Relaxed structures: Co3Pt4Cu

Films of Co3Pt4Cu with (110) faces were cut to different thicknesses. Each has the bulk's composition, and bare surfaces. The in-plane lattice was held at the bulk's, and all atoms relaxed.

The (110) surface of Co3Pt4Cu (P4/mmm), 3.8 Å film, spin-polarized, relaxed in r2SCAN:
16
Lattice="14.7267 0 0 0 3.8119 0 0 0 14.8931" pbc="T T F"
Pt 1.843 0 6.522
Pt 5.467 0 6.506
Pt 9.259 0 6.506
Pt 12.883 0 6.522
Co 0 1.906 6.585
Co 3.691 1.906 6.568
Cu 7.363 1.906 6.567
Co 11.035 1.906 6.568
Co 0 0 8.308
Co 3.691 0 8.326
Cu 7.363 0 8.327
Co 11.035 0 8.326
Pt 1.843 1.906 8.371
Pt 5.467 1.906 8.387
Pt 9.259 1.906 8.387
Pt 12.883 1.906 8.371

The (110) surface of Co3Pt4Cu (P4/mmm), 3.8 Å film, spin-polarized, relaxed in PBEsol:
16
Lattice="14.5538 0 0 0 3.7861 0 0 0 14.8931" pbc="T T F"
Pt 1.866 0 6.531
Pt 5.489 0 6.479
Pt 9.064 0 6.479
Pt 12.688 0 6.531
Cu 7.277 1.893 6.513
Co 0 1.893 6.707
Co 3.72 1.893 6.675
Co 10.833 1.893 6.675
Co 0 0 8.186
Co 3.72 0 8.218
Co 10.833 0 8.218
Cu 7.277 0 8.38
Pt 1.866 1.893 8.362
Pt 5.489 1.893 8.414
Pt 9.064 1.893 8.414
Pt 12.688 1.893 8.362

The (110) surface of Co3Pt4Cu (P4/mmm), 5.7 Å film, spin-polarized, relaxed in r2SCAN:
24
Lattice="14.7267 0 0 0 3.8119 0 0 0 16.7863" pbc="T T F"
Pt 1.854 0 6.496
Pt 5.491 0 6.482
Pt 9.235 0 6.482
Pt 12.873 0 6.496
Cu 7.363 1.906 6.505
Co 0 1.906 6.572
Co 3.697 1.906 6.561
Co 11.03 1.906 6.561
Co 0 0 8.393
Co 3.708 0 8.393
Cu 7.363 0 8.393
Co 11.018 0 8.393
Pt 1.848 1.906 8.393
Pt 5.52 1.906 8.393
Pt 9.207 1.906 8.393
Pt 12.878 1.906 8.393
Co 0 1.906 10.215
Co 3.697 1.906 10.225
Co 11.03 1.906 10.225
Pt 1.854 0 10.291
Pt 5.491 0 10.305
Pt 9.235 0 10.305
Pt 12.873 0 10.291
Cu 7.363 1.906 10.282

The (110) surface of Co3Pt4Cu (P4/mmm), 5.7 Å film, spin-polarized, relaxed in PBEsol:
24
Lattice="14.5538 0 0 0 3.7861 0 0 0 16.7863" pbc="T T F"
Pt 1.825 0 6.539
Pt 5.41 0 6.507
Pt 9.144 0 6.507
Pt 12.729 0 6.539
Cu 7.277 1.893 6.497
Co 0 1.893 6.591
Co 3.646 1.893 6.617
Co 10.908 1.893 6.617
Co 0 0 8.393
Co 3.66 0 8.393
Cu 7.277 0 8.393
Co 10.894 0 8.393
Pt 1.809 1.893 8.393
Pt 5.452 1.893 8.393
Pt 9.102 1.893 8.393
Pt 12.745 1.893 8.393
Pt 1.825 0 10.248
Pt 12.729 0 10.248
Co 0 1.893 10.195
Co 3.646 1.893 10.17
Co 10.908 1.893 10.17
Pt 5.41 0 10.279
Pt 9.144 0 10.279
Cu 7.277 1.893 10.29

The (110) surface of Co3Pt4Cu (P4/mmm), 7.6 Å film, spin-polarized, relaxed in r2SCAN:
32
Lattice="14.7267 0 0 0 3.8119 0 0 0 18.6794" pbc="T T F"
Pt 1.866 0 6.493
Pt 5.488 0 6.469
Pt 9.239 0 6.469
Pt 12.86 0 6.493
Cu 7.363 1.906 6.47
Co 0 1.906 6.572
Co 3.698 1.906 6.566
Co 11.028 1.906 6.566
Co 0 0 8.323
Cu 7.363 0 8.321
Co 3.709 0 8.37
Co 11.017 0 8.37
Pt 1.839 1.906 8.387
Pt 5.536 1.906 8.382
Pt 9.191 1.906 8.382
Pt 12.888 1.906 8.387
Pt 1.839 0 10.292
Pt 5.536 0 10.298
Pt 9.191 0 10.298
Pt 12.888 0 10.292
Co 3.709 1.906 10.309
Co 11.017 1.906 10.309
Co 0 1.906 10.357
Cu 7.363 1.906 10.358
Co 0 0 12.108
Co 3.698 0 12.113
Co 11.028 0 12.113
Cu 7.363 0 12.21
Pt 1.866 1.906 12.186
Pt 5.488 1.906 12.211
Pt 9.239 1.906 12.211
Pt 12.86 1.906 12.186

The (110) surface of Co3Pt4Cu (P4/mmm), 7.6 Å film, spin-polarized, relaxed in PBEsol:
32
Lattice="14.5538 0 0 0 3.7861 0 0 0 18.6794" pbc="T T F"
Pt 1.818 0 6.548
Pt 5.434 0 6.493
Pt 9.119 0 6.493
Pt 12.736 0 6.548
Cu 7.277 1.893 6.493
Co 0 1.893 6.637
Co 3.651 1.893 6.634
Co 10.903 1.893 6.634
Co 0 0 8.321
Co 3.665 0 8.309
Co 10.889 0 8.309
Cu 7.277 0 8.354
Pt 1.826 1.893 8.411
Pt 5.444 1.893 8.395
Pt 9.109 1.893 8.395
Pt 12.728 1.893 8.411
Pt 1.826 0 10.268
Pt 5.444 0 10.285
Pt 9.109 0 10.285
Pt 12.728 0 10.268
Cu 7.277 1.893 10.326
Co 0 1.893 10.358
Co 3.665 1.893 10.37
Co 10.889 1.893 10.37
Co 0 0 12.043
Co 3.651 0 12.046
Co 10.903 0 12.046
Pt 1.818 1.893 12.131
Pt 12.736 1.893 12.131
Cu 7.277 0 12.187
Pt 5.434 1.893 12.187
Pt 9.119 1.893 12.187

The (110) surface of Co3Pt4Cu (P4/mmm), 9.5 Å film, spin-polarized, relaxed in r2SCAN:
40
Lattice="14.7267 0 0 0 3.8119 0 0 0 20.5726" pbc="T T F"
Pt 5.474 0 6.444
Pt 9.253 0 6.444
Pt 1.86 0 6.483
Pt 12.867 0 6.483
Co 0 1.906 6.548
Co 3.688 1.906 6.541
Cu 7.363 1.906 6.482
Co 11.039 1.906 6.541
Co 0 0 8.328
Cu 7.363 0 8.301
Co 3.709 0 8.369
Co 11.018 0 8.369
Pt 1.84 1.906 8.382
Pt 5.517 1.906 8.367
Pt 9.209 1.906 8.367
Pt 12.887 1.906 8.382
Pt 1.836 0 10.286
Pt 5.526 0 10.286
Pt 9.201 0 10.286
Pt 12.89 0 10.286
Co 0 1.906 10.286
Co 3.695 1.906 10.286
Cu 7.363 1.906 10.286
Co 11.032 1.906 10.286
Co 0 0 12.245
Co 3.709 0 12.204
Co 11.018 0 12.204
Pt 1.84 1.906 12.191
Pt 5.517 1.906 12.205
Pt 9.209 1.906 12.205
Pt 12.887 1.906 12.191
Cu 7.363 0 12.272
Co 0 1.906 14.025
Co 3.688 1.906 14.032
Co 11.039 1.906 14.032
Pt 1.86 0 14.089
Pt 5.474 0 14.128
Pt 9.253 0 14.128
Pt 12.867 0 14.089
Cu 7.363 1.906 14.091

The (110) surface of Co3Pt4Cu (P4/mmm), 9.5 Å film, spin-polarized, relaxed in PBEsol:
40
Lattice="14.5538 0 0 0 3.7861 0 0 0 20.5726" pbc="T T F"
Pt 5.417 0 6.482
Pt 9.137 0 6.482
Cu 7.277 1.893 6.488
Pt 1.807 0 6.562
Pt 12.746 0 6.562
Co 0 1.893 6.637
Co 3.639 1.893 6.631
Co 10.914 1.893 6.631
Co 3.669 0 8.337
Cu 7.277 0 8.343
Co 10.885 0 8.337
Co 0 0 8.37
Pt 1.828 1.893 8.428
Pt 5.45 1.893 8.387
Pt 9.104 1.893 8.387
Pt 12.726 1.893 8.428
Pt 1.831 0 10.286
Pt 5.433 0 10.286
Pt 9.121 0 10.286
Pt 12.723 0 10.286
Co 0 1.893 10.286
Co 3.676 1.893 10.286
Cu 7.277 1.893 10.286
Co 10.877 1.893 10.286
Pt 1.828 1.893 12.145
Pt 12.726 1.893 12.145
Co 0 0 12.202
Co 3.669 0 12.235
Cu 7.277 0 12.229
Co 10.885 0 12.235
Pt 5.45 1.893 12.186
Pt 9.104 1.893 12.186
Co 0 1.893 13.935
Co 3.639 1.893 13.941
Co 10.914 1.893 13.941
Pt 1.807 0 14.011
Pt 12.746 0 14.011
Pt 5.417 0 14.09
Pt 9.137 0 14.09
Cu 7.277 1.893 14.085
